Relaxed point defects in HgCd5S12Li12 (Cmm2)

Each is one defect in a periodic cell, named by the atoms that it adds and removes. Nearby atoms may have rearranged, and its site needn't be the most stable one. Unless it was free, the lattice is the bulk crystal's, which may come from another functional.

One Li vacancy (Cd40Hg8Li95S96, charge -1), relaxed in r2SCAN+rVV10:
239
Lattice="0 -16.2538 0 0 0 -17.5679 16.1511 -8.1269 0" pbc="T T T"
S 10.087 -20.318 -16.101
S 14.206 -20.317 -16.119
S 2.041 -16.269 -16.065
S 6.024 -16.252 -16.094
S 10.127 -16.256 -16.095
S 14.109 -16.239 -16.064
S 1.945 -12.191 -16.119
S 6.063 -12.19 -16.101
S 10.075 -12.191 -16.095
S 14.155 -12.19 -16.08
S 2.04 -8.112 -16.066
S 6.024 -8.129 -16.095
S 10.127 -8.125 -16.095
S 14.11 -8.142 -16.065
S 1.995 -4.063 -16.079
S 6.075 -4.063 -16.095
Cd 14.141 -22.338 -14.608
Cd 6.052 -18.285 -14.598
Cd 10.102 -18.291 -14.599
Cd 14.142 -18.296 -14.607
Cd 2.008 -14.211 -14.608
Cd 6.049 -14.217 -14.599
Cd 10.098 -14.223 -14.598
Cd 14.132 -14.217 -14.578
Cd 2.009 -10.169 -14.608
Cd 6.049 -10.163 -14.599
Cd 10.098 -10.158 -14.598
Cd 14.132 -10.163 -14.579
Cd 2.018 -6.091 -14.579
Cd 6.052 -6.096 -14.598
Cd 10.101 -6.091 -14.599
Cd 2.018 -2.037 -14.578
S 12.12 -22.342 -13.016
S 8.077 -18.286 -13.021
S 12.12 -18.292 -13.016
S -0.001 -14.219 -13.005
S 4.03 -14.215 -13.016
S 8.074 -14.222 -13.021
S 12.108 -14.218 -13.003
S 0 -10.162 -13.005
S 4.03 -10.166 -13.016
S 8.074 -10.159 -13.021
S 12.108 -10.163 -13.004
S 0 -6.092 -12.996
S 4.042 -6.091 -13.003
S 8.076 -6.095 -13.021
S 0 -2.035 -12.996
S 4.042 -2.036 -13.003
Li 8.075 -16.254 -11.851
Li 8.075 -8.127 -11.85
Li 12.124 -20.317 -11.834
Li 12.12 -16.258 -11.847
Li 4.031 -16.25 -11.847
Li 0 -12.191 -11.819
Li 4.026 -12.191 -11.834
Li 8.073 -12.191 -11.848
Li 12.112 -12.191 -11.832
Li 0 -8.129 -11.836
Li 4.031 -8.132 -11.847
Li 12.119 -8.123 -11.847
Li 0 -4.064 -11.829
Li 4.038 -4.064 -11.832
Li 8.077 -4.064 -11.848
Li 0 0.002 -11.836
Li 14.137 -22.345 -11.487
Li 6.059 -18.287 -11.495
Li 10.098 -18.287 -11.5
Li 14.138 -18.29 -11.486
Li 2.013 -14.218 -11.487
Li 6.053 -14.22 -11.5
Li 10.092 -14.22 -11.495
Li 14.133 -14.223 -11.482
Li 2.013 -10.163 -11.486
Li 6.053 -10.16 -11.5
Li 10.092 -10.161 -11.495
Li 14.133 -10.157 -11.482
Li 2.017 -6.097 -11.482
Li 6.058 -6.093 -11.495
Li 10.098 -6.094 -11.5
Li 2.017 -2.03 -11.482
S 10.091 -20.317 -10.329
S 14.142 -20.317 -10.304
S 2.016 -16.252 -10.319
S 6.061 -16.254 -10.333
S 10.089 -16.253 -10.333
S 14.134 -16.256 -10.319
S 2.008 -12.191 -10.304
S 6.06 -12.19 -10.329
S 10.09 -12.19 -10.321
S 14.13 -12.19 -10.32
S 2.017 -8.129 -10.319
S 6.061 -8.127 -10.333
S 10.089 -8.127 -10.333
S 14.134 -8.125 -10.319
S 2.021 -4.064 -10.32
S 6.06 -4.063 -10.322
Cd 4.043 -16.262 -8.75
Cd 12.108 -16.246 -8.75
Cd 12.108 -8.135 -8.75
Cd 8.081 -20.317 -8.742
Cd 12.114 -20.317 -8.745
Cd 8.075 -16.254 -8.746
Cd -0.001 -16.228 -8.72
Cd 0 -12.191 -8.673
Cd 4.037 -12.191 -8.744
Cd 8.07 -12.191 -8.742
Cd 12.11 -12.191 -8.74
Cd 0 -8.153 -8.72
Cd 4.043 -8.119 -8.75
Cd 8.075 -8.127 -8.746
Cd 0 -4.064 -8.738
Cd 4.04 -4.064 -8.74
S 8.059 -18.283 -7.166
S 12.08 -18.276 -7.185
S 4.071 -14.232 -7.185
S 8.091 -14.225 -7.166
S 12.117 -14.221 -7.166
S 8.091 -10.157 -7.166
S 12.117 -10.16 -7.165
S 4.071 -10.149 -7.185
S -0.001 -6.096 -7.167
S 4.033 -6.094 -7.165
S 8.059 -6.097 -7.166
S 12.08 -6.105 -7.185
S 0 -2.031 -7.167
S 4.034 -2.033 -7.166
S -0.001 -14.22 -7.129
S 0 -10.161 -7.13
Li 14.102 -22.31 -5.878
Li 6.044 -18.282 -5.867
Li 10.077 -18.282 -5.87
Li 14.102 -18.325 -5.878
Li 2.048 -14.183 -5.878
Li 6.073 -14.226 -5.87
Li 10.106 -14.226 -5.867
Li 14.138 -14.233 -5.866
Li 2.048 -10.198 -5.878
Li 6.073 -10.156 -5.87
Li 10.106 -10.155 -5.867
Li 14.138 -10.148 -5.866
Li 2.012 -6.106 -5.866
Li 6.044 -6.1 -5.867
Li 10.077 -6.099 -5.87
Li 2.012 -2.022 -5.866
Li 12.056 -20.318 -5.768
Li 12.122 -16.262 -5.758
Li 4.029 -16.246 -5.758
Li 4.094 -12.191 -5.768
Li 8.099 -12.191 -5.757
Li 4.028 -8.135 -5.758
Li 12.122 -8.119 -5.758
Li 0 -4.064 -5.754
Li 8.051 -4.064 -5.757
Li 8.075 -16.254 -5.744
Li 0 -16.235 -5.737
Li 12.126 -12.191 -5.747
Li 0 -8.146 -5.737
Li 8.075 -8.127 -5.744
Li 4.024 -4.064 -5.747
Li 0 -12.192 -5.419
S 14.002 -20.318 -4.451
S 2.148 -12.191 -4.451
S 10.053 -20.318 -4.404
S 6.056 -16.252 -4.397
S 10.094 -16.256 -4.397
S 14.134 -16.259 -4.408
S 2.016 -16.249 -4.409
S 6.098 -12.19 -4.404
S 10.113 -12.191 -4.398
S 14.132 -12.191 -4.404
S 2.016 -8.132 -4.408
S 6.056 -8.129 -4.397
S 10.094 -8.125 -4.397
S 14.134 -8.122 -4.408
S 2.019 -4.064 -4.404
S 6.038 -4.064 -4.398
Li 12.141 -16.277 -3.063
Li 4.009 -16.23 -3.063
Li 8.096 -12.191 -3.059
Li 4.009 -8.151 -3.063
Li 12.141 -8.103 -3.063
Li 8.055 -4.063 -3.059
Li 14.19 -22.236 -2.958
Li 12.086 -20.317 -3.043
Li 14.19 -18.399 -2.959
Li 8.075 -16.254 -3.014
Li 0 -16.25 -3.011
Li 1.962 -14.109 -2.958
Li 4.064 -12.191 -3.043
Li 12.129 -12.19 -3.014
Li 1.961 -10.273 -2.958
Li 0 -8.131 -3.011
Li 8.075 -8.127 -3.014
Li 0 -4.063 -3.048
Li 4.022 -4.064 -3.014
Li 6.045 -18.279 -2.928
Li 10.094 -18.288 -2.924
Li 6.057 -14.22 -2.923
Li 10.106 -14.229 -2.928
Li 14.144 -14.23 -2.934
Li 6.057 -10.161 -2.923
Li 10.106 -10.152 -2.928
Li 14.144 -10.151 -2.933
Li 2.007 -6.103 -2.933
Li 6.045 -6.102 -2.928
Li 10.094 -6.093 -2.923
Li 2.007 -2.024 -2.934
S 12.126 -18.277 -1.654
S 4.025 -14.231 -1.654
S 4.025 -10.15 -1.654
S 12.126 -6.104 -1.653
S 4.031 -18.267 -1.647
S 8.068 -18.299 -1.646
S 0.001 -14.262 -1.648
S 8.083 -14.209 -1.646
S 12.12 -14.24 -1.647
S 8.083 -10.172 -1.646
S -0.001 -10.119 -1.648
S 12.12 -10.141 -1.647
S -0.001 -6.072 -1.642
S 4.031 -6.114 -1.647
S 8.068 -6.082 -1.646
S 0.001 -2.055 -1.642
Cd 0 -12.19 -0.231
Cd 8.081 -20.317 -0.065
Cd 12.14 -16.266 -0.07
Cd 4.011 -16.242 -0.07
Cd 8.069 -12.191 -0.065
Cd 4.01 -8.139 -0.07
Cd 12.14 -8.115 -0.07
Cd 0 -4.063 -0.072
Hg 12.157 -20.316 -0.032
Hg 8.075 -16.254 -0.023
Hg 16.149 -16.32 -0.047
Hg 0.001 -16.187 -0.047
Hg 3.993 -12.191 -0.032
Hg 12.127 -12.19 -0.038
Hg 8.075 -8.127 -0.023
Hg 4.024 -4.064 -0.038
